Relaxed structures from a DFT study of the reaction CH(CH3)2* → H* + C3H6(g) (β-hydride elimination; the group's β H atom goes to a surface Ge atom that is two bonds from its site) at the two atoms of one dimer (Ge-CH(CH3)2 and Ge-H) on otherwise clean Si(001)-2×1, with its top layer of Ge

They can include metastable forms, forms that only their symmetry keeps from distorting, and reference structures, such as a clean host or a free molecule. Many lattices were held, and may come from another functional. Learned potentials proposed many of the starting structures, and made any amorphous part.

A slab (3 C, 16 Ge, 40 H and 96 Si atoms), relaxed in r2SCAN+rVV10 with the first 64 atoms held:
155
Lattice="15.3748 0 0 0 15.3748 0 0 0 25" pbc="T T F"
H 1.922 0.789 6
H 5.766 0.789 6
H 9.609 0.789 6
H 13.453 0.789 6
H 1.922 3.055 6
H 5.766 3.055 6
H 9.609 3.055 6
H 13.453 3.055 6
H 1.922 4.633 6
H 5.766 4.633 6
H 9.609 4.633 6
H 13.453 4.633 6
H 1.922 6.899 6
H 5.766 6.899 6
H 9.609 6.899 6
H 13.453 6.899 6
H 1.922 8.476 6
H 5.766 8.476 6
H 9.609 8.476 6
H 13.453 8.476 6
H 1.922 10.742 6
H 5.766 10.742 6
H 9.609 10.742 6
H 13.453 10.742 6
H 1.922 12.32 6
H 5.766 12.32 6
H 9.609 12.32 6
H 13.453 12.32 6
H 1.922 14.586 6
H 5.766 14.586 6
H 9.609 14.586 6
H 13.453 14.586 6
Si 1.922 1.922 6.968
Si 5.766 1.922 6.968
Si 9.609 1.922 6.968
Si 13.453 1.922 6.968
Si 1.922 5.766 6.968
Si 5.766 5.766 6.968
Si 9.609 5.766 6.968
Si 13.453 5.766 6.968
Si 1.922 9.609 6.968
Si 5.766 9.609 6.968
Si 9.609 9.609 6.968
Si 13.453 9.609 6.968
Si 1.922 13.453 6.968
Si 5.766 13.453 6.968
Si 9.609 13.453 6.968
Si 13.453 13.453 6.968
Si 0 1.922 8.327
Si 3.844 1.922 8.327
Si 7.687 1.922 8.327
Si 11.531 1.922 8.327
Si 0 5.766 8.327
Si 3.844 5.766 8.327
Si 7.687 5.766 8.327
Si 11.531 5.766 8.327
Si 0 9.609 8.327
Si 3.844 9.609 8.327
Si 7.687 9.609 8.327
Si 11.531 9.609 8.327
Si 0 13.453 8.327
Si 3.844 13.453 8.327
Si 7.687 13.453 8.327
Si 11.531 13.453 8.327
Si 3.894 0 9.68
Si 7.676 0 9.683
Si 11.583 0 9.681
Si 15.359 0 9.684
Si 3.862 3.845 9.683
Si 7.636 3.843 9.684
Si 11.542 3.84 9.676
Si 15.328 3.842 9.677
Si 3.897 7.688 9.686
Si 7.664 7.688 9.68
Si 11.57 7.688 9.681
Si 15.36 7.688 9.684
Si 3.863 11.529 9.685
Si 7.636 11.531 9.685
Si 11.537 11.532 9.68
Si 15.326 11.533 9.678
Si 1.945 0.002 10.957
Si 9.636 -0.001 10.961
Si 1.901 3.846 10.956
Si 9.59 3.842 10.956
Si 1.945 7.688 10.962
Si 9.619 7.688 10.956
Si 1.9 11.531 10.955
Si 9.585 11.521 10.967
Si 5.788 0.002 11.112
Si 13.474 0 11.119
Si 13.429 3.833 11.098
Si 5.743 3.854 11.124
Si 5.788 7.688 11.128
Si 13.466 7.689 11.108
Si 5.745 11.519 11.128
Si 13.426 11.542 11.099
Si 1.92 1.924 12.289
Si 9.604 1.922 12.297
Si 1.919 5.764 12.296
Si 9.568 5.762 12.273
Si 1.915 9.612 12.294
Si 9.556 9.602 12.295
Si 9.606 13.45 12.292
Si 1.918 13.453 12.289
Si 5.76 1.923 12.505
Si 13.448 1.925 12.512
Si 5.781 5.77 12.532
Si 13.459 5.752 12.482
Si 5.781 9.603 12.54
Si 13.454 9.624 12.485
Si 5.758 13.455 12.503
Si 13.446 13.451 12.512
Si 11.448 5.79 13.718
Si 11.446 9.586 13.731
Si 3.766 1.798 13.782
Si 11.452 1.788 13.794
Si 7.751 2.048 13.785
Si 0.072 2.051 13.781
Si 0.06 5.622 13.774
Si 7.79 5.702 13.797
Si 3.768 5.899 13.789
Si 3.763 9.48 13.786
Si 7.778 9.671 13.834
Si 0.057 9.754 13.773
Si 0.07 13.325 13.781
Si 7.753 13.34 13.773
Si 3.766 13.584 13.782
Si 11.45 13.589 13.793
Ge 0.935 0 14.59
Ge 8.617 0.005 14.596
Ge 2.906 3.849 14.596
Ge 10.523 3.8 14.619
Ge 0.881 7.688 14.564
Ge 2.903 11.532 14.591
Ge 10.521 11.581 14.625
Ge 10.808 7.684 15.013
Ge 8.319 7.673 15.062
Ge 3.316 0.003 15.395
Ge 11.002 0.001 15.403
Ge 0.518 3.841 15.398
Ge 8.145 3.856 15.382
Ge 3.24 7.69 15.38
Ge 0.518 11.534 15.398
Ge 8.142 11.543 15.382
H 11.454 7.67 16.41
H 5.963 6.443 16.547
H 5.787 8.183 16.82
C 7.832 7.48 16.988
C 6.332 7.288 17.138
H 8.345 6.551 17.271
H 7.847 9.565 17.596
H 9.427 8.785 17.725
C 8.351 8.626 17.844
H 6.065 7.101 18.185
H 8.161 8.421 18.905

A slab (3 C, 16 Ge, 40 H and 96 Si atoms), relaxed in r2SCAN+rVV10 with the first 64 atoms held:
155
Lattice="15.3748 0 0 0 15.3748 0 0 0 25" pbc="T T F"
H 1.922 0.789 6
H 5.766 0.789 6
H 9.609 0.789 6
H 13.453 0.789 6
H 1.922 3.055 6
H 5.766 3.055 6
H 9.609 3.055 6
H 13.453 3.055 6
H 1.922 4.633 6
H 5.766 4.633 6
H 9.609 4.633 6
H 13.453 4.633 6
H 1.922 6.899 6
H 5.766 6.899 6
H 9.609 6.899 6
H 13.453 6.899 6
H 1.922 8.476 6
H 5.766 8.476 6
H 9.609 8.476 6
H 13.453 8.476 6
H 1.922 10.742 6
H 5.766 10.742 6
H 9.609 10.742 6
H 13.453 10.742 6
H 1.922 12.32 6
H 5.766 12.32 6
H 9.609 12.32 6
H 13.453 12.32 6
H 1.922 14.586 6
H 5.766 14.586 6
H 9.609 14.586 6
H 13.453 14.586 6
Si 1.922 1.922 6.968
Si 5.766 1.922 6.968
Si 9.609 1.922 6.968
Si 13.453 1.922 6.968
Si 1.922 5.766 6.968
Si 5.766 5.766 6.968
Si 9.609 5.766 6.968
Si 13.453 5.766 6.968
Si 1.922 9.609 6.968
Si 5.766 9.609 6.968
Si 9.609 9.609 6.968
Si 13.453 9.609 6.968
Si 1.922 13.453 6.968
Si 5.766 13.453 6.968
Si 9.609 13.453 6.968
Si 13.453 13.453 6.968
Si 0 1.922 8.327
Si 3.844 1.922 8.327
Si 7.687 1.922 8.327
Si 11.531 1.922 8.327
Si 0 5.766 8.327
Si 3.844 5.766 8.327
Si 7.687 5.766 8.327
Si 11.531 5.766 8.327
Si 0 9.609 8.327
Si 3.844 9.609 8.327
Si 7.687 9.609 8.327
Si 11.531 9.609 8.327
Si 0 13.453 8.327
Si 3.844 13.453 8.327
Si 7.687 13.453 8.327
Si 11.531 13.453 8.327
Si 3.86 0 9.684
Si 7.638 0 9.684
Si 11.541 -0.001 9.685
Si 15.324 0 9.681
Si 3.892 3.843 9.68
Si 7.673 3.841 9.679
Si 11.579 3.843 9.683
Si 15.356 3.844 9.682
Si 3.86 7.687 9.683
Si 7.647 7.687 9.681
Si 11.553 7.687 9.678
Si 15.322 7.687 9.683
Si 3.892 11.532 9.679
Si 7.674 11.534 9.679
Si 11.58 11.532 9.683
Si 15.357 11.531 9.682
Si 1.9 0.001 10.958
Si 1.942 3.844 10.955
Si 9.626 3.845 10.96
Si 1.899 7.687 10.957
Si 9.598 7.686 10.954
Si 1.943 11.532 10.956
Si 9.628 11.529 10.958
Si 9.583 15.373 10.969
Si 5.746 0.001 11.121
Si 13.429 0 11.115
Si 5.789 3.84 11.109
Si 13.474 3.849 11.119
Si 5.751 7.688 11.11
Si 13.432 7.687 11.122
Si 5.788 11.538 11.107
Si 13.475 11.527 11.118
Si 1.923 1.924 12.291
Si 9.613 1.925 12.299
Si 1.921 5.765 12.29
Si 9.648 5.764 12.281
Si 1.923 9.611 12.289
Si 9.654 9.609 12.276
Si 9.615 13.447 12.303
Si 1.925 13.453 12.291
Si 5.771 1.926 12.516
Si 13.456 1.922 12.507
Si 5.76 5.762 12.498
Si 13.44 5.764 12.52
Si 5.759 9.615 12.495
Si 13.442 9.611 12.519
Si 5.772 13.451 12.515
Si 13.457 13.453 12.506
Si 7.776 5.806 13.741
Si 7.78 9.577 13.726
Si 0.077 1.796 13.783
Si 7.766 1.793 13.798
Si 11.465 2.048 13.788
Si 3.771 2.053 13.783
Si 3.768 5.638 13.779
Si 11.438 5.688 13.793
Si 0.071 5.894 13.78
Si 0.073 9.48 13.779
Si 3.769 9.74 13.778
Si 11.441 9.691 13.791
Si 3.773 13.326 13.785
Si 11.468 13.327 13.79
Si 0.077 13.58 13.783
Si 7.765 13.586 13.801
Ge 2.909 0.002 14.594
Ge 10.601 0 14.596
Ge 0.937 3.848 14.596
Ge 8.696 3.805 14.625
Ge 2.909 7.689 14.595
Ge 0.939 11.528 14.592
Ge 8.696 11.573 14.622
Ge 10.924 7.691 14.988
Ge 8.432 7.695 15.056
Ge 0.526 0 15.394
Ge 8.217 0.003 15.403
Ge 3.323 3.847 15.395
Ge 11.075 3.858 15.39
Ge 0.526 7.688 15.393
Ge 3.325 11.53 15.396
Ge 11.077 11.517 15.393
H 5.685 8.531 16.224
H 5.758 6.759 16.258
H 11.438 7.69 16.442
C 6.089 7.669 16.77
C 7.607 7.754 16.87
H 7.694 9.908 17.124
H 7.998 6.859 17.371
C 8.06 8.999 17.618
H 9.148 9.071 17.689
H 5.636 7.674 17.769
H 7.654 9.003 18.637

A slab (3 C, 16 Ge, 40 H and 96 Si atoms), relaxed in r2SCAN+rVV10 with the first 64 atoms held:
155
Lattice="15.3748 0 0 0 15.3748 0 0 0 25" pbc="T T F"
H 1.922 0.789 6
H 5.766 0.789 6
H 9.609 0.789 6
H 13.453 0.789 6
H 1.922 3.055 6
H 5.766 3.055 6
H 9.609 3.055 6
H 13.453 3.055 6
H 1.922 4.633 6
H 5.766 4.633 6
H 9.609 4.633 6
H 13.453 4.633 6
H 1.922 6.899 6
H 5.766 6.899 6
H 9.609 6.899 6
H 13.453 6.899 6
H 1.922 8.476 6
H 5.766 8.476 6
H 9.609 8.476 6
H 13.453 8.476 6
H 1.922 10.742 6
H 5.766 10.742 6
H 9.609 10.742 6
H 13.453 10.742 6
H 1.922 12.32 6
H 5.766 12.32 6
H 9.609 12.32 6
H 13.453 12.32 6
H 1.922 14.586 6
H 5.766 14.586 6
H 9.609 14.586 6
H 13.453 14.586 6
Si 1.922 1.922 6.968
Si 5.766 1.922 6.968
Si 9.609 1.922 6.968
Si 13.453 1.922 6.968
Si 1.922 5.766 6.968
Si 5.766 5.766 6.968
Si 9.609 5.766 6.968
Si 13.453 5.766 6.968
Si 1.922 9.609 6.968
Si 5.766 9.609 6.968
Si 9.609 9.609 6.968
Si 13.453 9.609 6.968
Si 1.922 13.453 6.968
Si 5.766 13.453 6.968
Si 9.609 13.453 6.968
Si 13.453 13.453 6.968
Si 0 1.922 8.327
Si 3.844 1.922 8.327
Si 7.687 1.922 8.327
Si 11.531 1.922 8.327
Si 0 5.766 8.327
Si 3.844 5.766 8.327
Si 7.687 5.766 8.327
Si 11.531 5.766 8.327
Si 0 9.609 8.327
Si 3.844 9.609 8.327
Si 7.687 9.609 8.327
Si 11.531 9.609 8.327
Si 0 13.453 8.327
Si 3.844 13.453 8.327
Si 7.687 13.453 8.327
Si 11.531 13.453 8.327
Si 3.861 0 9.686
Si 7.64 0 9.687
Si 11.541 -0.001 9.687
Si 15.323 0 9.682
Si 3.891 3.843 9.68
Si 7.671 3.842 9.677
Si 11.576 3.843 9.683
Si 15.353 3.844 9.681
Si 3.86 7.687 9.682
Si 7.648 7.688 9.681
Si 11.554 7.687 9.677
Si 15.323 7.687 9.682
Si 3.891 11.533 9.68
Si 7.675 11.533 9.679
Si 11.58 11.532 9.684
Si 15.356 11.531 9.683
Si 1.899 0 10.959
Si 1.939 3.842 10.953
Si 9.624 3.841 10.957
Si 1.899 7.689 10.956
Si 9.6 7.686 10.953
Si 1.942 11.533 10.956
Si 9.628 11.529 10.96
Si 9.584 15.371 10.975
Si 5.748 0.001 11.123
Si 13.428 0 11.116
Si 5.788 3.838 11.108
Si 13.471 3.847 11.12
Si 5.751 7.688 11.109
Si 13.432 7.687 11.12
Si 5.788 11.539 11.107
Si 13.474 11.528 11.121
Si 1.925 1.924 12.292
Si 9.616 1.925 12.304
Si 1.919 5.764 12.284
Si 9.652 5.76 12.272
Si 1.92 9.612 12.291
Si 9.655 9.608 12.277
Si 9.614 13.443 12.31
Si 1.922 13.452 12.293
Si 5.771 1.927 12.518
Si 13.454 1.922 12.51
Si 5.758 5.762 12.495
Si 13.439 5.765 12.519
Si 5.754 9.616 12.494
Si 13.439 9.609 12.52
Si 5.771 13.451 12.517
Si 13.452 13.453 12.51
Si 7.781 5.797 13.726
Si 7.776 9.572 13.722
Si 0.076 1.794 13.783
Si 7.767 1.791 13.8
Si 11.464 2.044 13.795
Si 3.772 2.057 13.786
Si 3.764 5.64 13.772
Si 11.437 5.684 13.79
Si 0.071 5.893 13.776
Si 0.069 9.483 13.78
Si 3.768 9.746 13.782
Si 11.441 9.691 13.795
Si 3.771 13.329 13.783
Si 11.466 13.319 13.8
Si 0.073 13.58 13.784
Si 7.763 13.579 13.807
Ge 2.909 0.005 14.594
Ge 0.937 3.846 14.594
Ge 8.698 3.801 14.629
Ge 2.905 7.692 14.586
Ge 0.932 11.53 14.598
Ge 8.691 11.563 14.629
Ge 10.599 15.369 14.601
Ge 8.431 7.685 15.041
Ge 10.921 7.687 14.987
Ge 0.527 0 15.394
Ge 8.216 -0.001 15.404
Ge 3.322 3.854 15.395
Ge 11.077 3.859 15.396
Ge 0.525 7.687 15.389
Ge 3.32 11.537 15.397
Ge 11.072 11.509 15.409
H 5.889 6.458 16.208
H 5.586 8.203 16.157
H 11.423 7.681 16.445
C 6.089 7.405 16.719
C 7.58 7.694 16.842
H 7.381 9.846 17.024
H 8.076 6.872 17.374
C 7.848 9.009 17.558
H 5.62 7.353 17.709
H 8.916 9.223 17.651
H 7.418 8.993 18.566

A slab (3 C, 16 Ge, 40 H and 96 Si atoms), relaxed in r2SCAN+rVV10 with the first 64 atoms held:
155
Lattice="15.3748 0 0 0 15.3748 0 0 0 25" pbc="T T F"
H 1.922 0.789 6
H 5.766 0.789 6
H 9.609 0.789 6
H 13.453 0.789 6
H 1.922 3.055 6
H 5.766 3.055 6
H 9.609 3.055 6
H 13.453 3.055 6
H 1.922 4.633 6
H 5.766 4.633 6
H 9.609 4.633 6
H 13.453 4.633 6
H 1.922 6.899 6
H 5.766 6.899 6
H 9.609 6.899 6
H 13.453 6.899 6
H 1.922 8.476 6
H 5.766 8.476 6
H 9.609 8.476 6
H 13.453 8.476 6
H 1.922 10.742 6
H 5.766 10.742 6
H 9.609 10.742 6
H 13.453 10.742 6
H 1.922 12.32 6
H 5.766 12.32 6
H 9.609 12.32 6
H 13.453 12.32 6
H 1.922 14.586 6
H 5.766 14.586 6
H 9.609 14.586 6
H 13.453 14.586 6
Si 1.922 1.922 6.968
Si 5.766 1.922 6.968
Si 9.609 1.922 6.968
Si 13.453 1.922 6.968
Si 1.922 5.766 6.968
Si 5.766 5.766 6.968
Si 9.609 5.766 6.968
Si 13.453 5.766 6.968
Si 1.922 9.609 6.968
Si 5.766 9.609 6.968
Si 9.609 9.609 6.968
Si 13.453 9.609 6.968
Si 1.922 13.453 6.968
Si 5.766 13.453 6.968
Si 9.609 13.453 6.968
Si 13.453 13.453 6.968
Si 0 1.922 8.327
Si 3.844 1.922 8.327
Si 7.687 1.922 8.327
Si 11.531 1.922 8.327
Si 0 5.766 8.327
Si 3.844 5.766 8.327
Si 7.687 5.766 8.327
Si 11.531 5.766 8.327
Si 0 9.609 8.327
Si 3.844 9.609 8.327
Si 7.687 9.609 8.327
Si 11.531 9.609 8.327
Si 0 13.453 8.327
Si 3.844 13.453 8.327
Si 7.687 13.453 8.327
Si 11.531 13.453 8.327
Si 3.863 -0.001 9.688
Si 7.643 0 9.689
Si 11.539 0.003 9.686
Si 15.32 -0.001 9.684
Si 3.887 3.841 9.676
Si 7.671 3.842 9.675
Si 11.579 3.842 9.681
Si 15.354 3.842 9.68
Si 3.86 7.687 9.681
Si 7.653 7.688 9.681
Si 11.558 7.687 9.674
Si 15.323 7.688 9.684
Si 3.89 11.533 9.679
Si 7.673 11.533 9.681
Si 11.575 11.53 9.686
Si 15.355 11.531 9.684
Si 1.939 3.839 10.953
Si 9.624 3.839 10.953
Si 1.901 7.688 10.957
Si 9.609 7.705 10.953
Si 1.943 11.531 10.957
Si 9.624 11.543 10.966
Si 1.898 15.371 10.959
Si 9.588 15.365 10.979
Si 5.784 3.827 11.101
Si 13.473 3.84 11.116
Si 5.754 7.692 11.104
Si 13.431 7.69 11.122
Si 5.783 11.546 11.108
Si 13.472 11.529 11.119
Si 5.749 15.362 11.126
Si 13.424 15.367 11.119
Si 1.921 1.92 12.29
Si 9.617 1.929 12.305
Si 1.92 5.761 12.284
Si 9.667 5.771 12.256
Si 1.919 9.609 12.293
Si 9.653 9.616 12.286
Si 1.923 13.45 12.297
Si 9.597 13.453 12.315
Si 5.767 1.918 12.513
Si 13.45 1.916 12.511
Si 5.736 5.757 12.475
Si 13.449 5.758 12.509
Si 5.751 9.615 12.49
Si 13.428 9.614 12.521
Si 5.794 13.447 12.536
Si 13.433 13.447 12.517
Si 7.767 5.725 13.683
Si 7.776 9.718 13.703
Si 0.072 1.788 13.783
Si 7.756 1.755 13.802
Si 3.768 2.045 13.782
Si 11.46 2.022 13.799
Si 3.761 5.636 13.78
Si 11.451 5.656 13.781
Si 0.074 5.888 13.776
Si 0.064 9.484 13.775
Si 3.771 9.749 13.787
Si 11.435 9.744 13.805
Si 3.779 13.322 13.782
Si 11.446 13.284 13.807
Si 7.8 13.503 13.806
Si 0.065 13.576 13.778
Ge 8.716 3.749 14.618
Ge 0.932 3.839 14.594
Ge 2.904 7.695 14.583
Ge 0.928 11.53 14.595
Ge 10.584 15.34 14.592
Ge 2.906 15.367 14.593
Ge 8.509 7.706 14.778
Ge 10.996 7.686 14.947
Ge 8.465 11.565 15.047
Ge 3.318 3.84 15.391
Ge 11.088 3.845 15.397
Ge 0.527 7.687 15.383
Ge 3.314 11.537 15.401
Ge 11.006 11.515 15.444
Ge 8.205 15.332 15.379
Ge 0.524 15.368 15.391
H 6.378 5.251 16.379
H 7.698 11.496 16.392
H 5.528 6.811 16.517
H 11.308 7.665 16.459
H 6.887 8.877 16.744
C 7.753 8.242 16.913
C 6.31 6.182 16.95
C 7.608 6.89 17.042
H 8.674 8.741 17.202
H 8.487 6.299 17.305
H 5.997 5.896 17.963
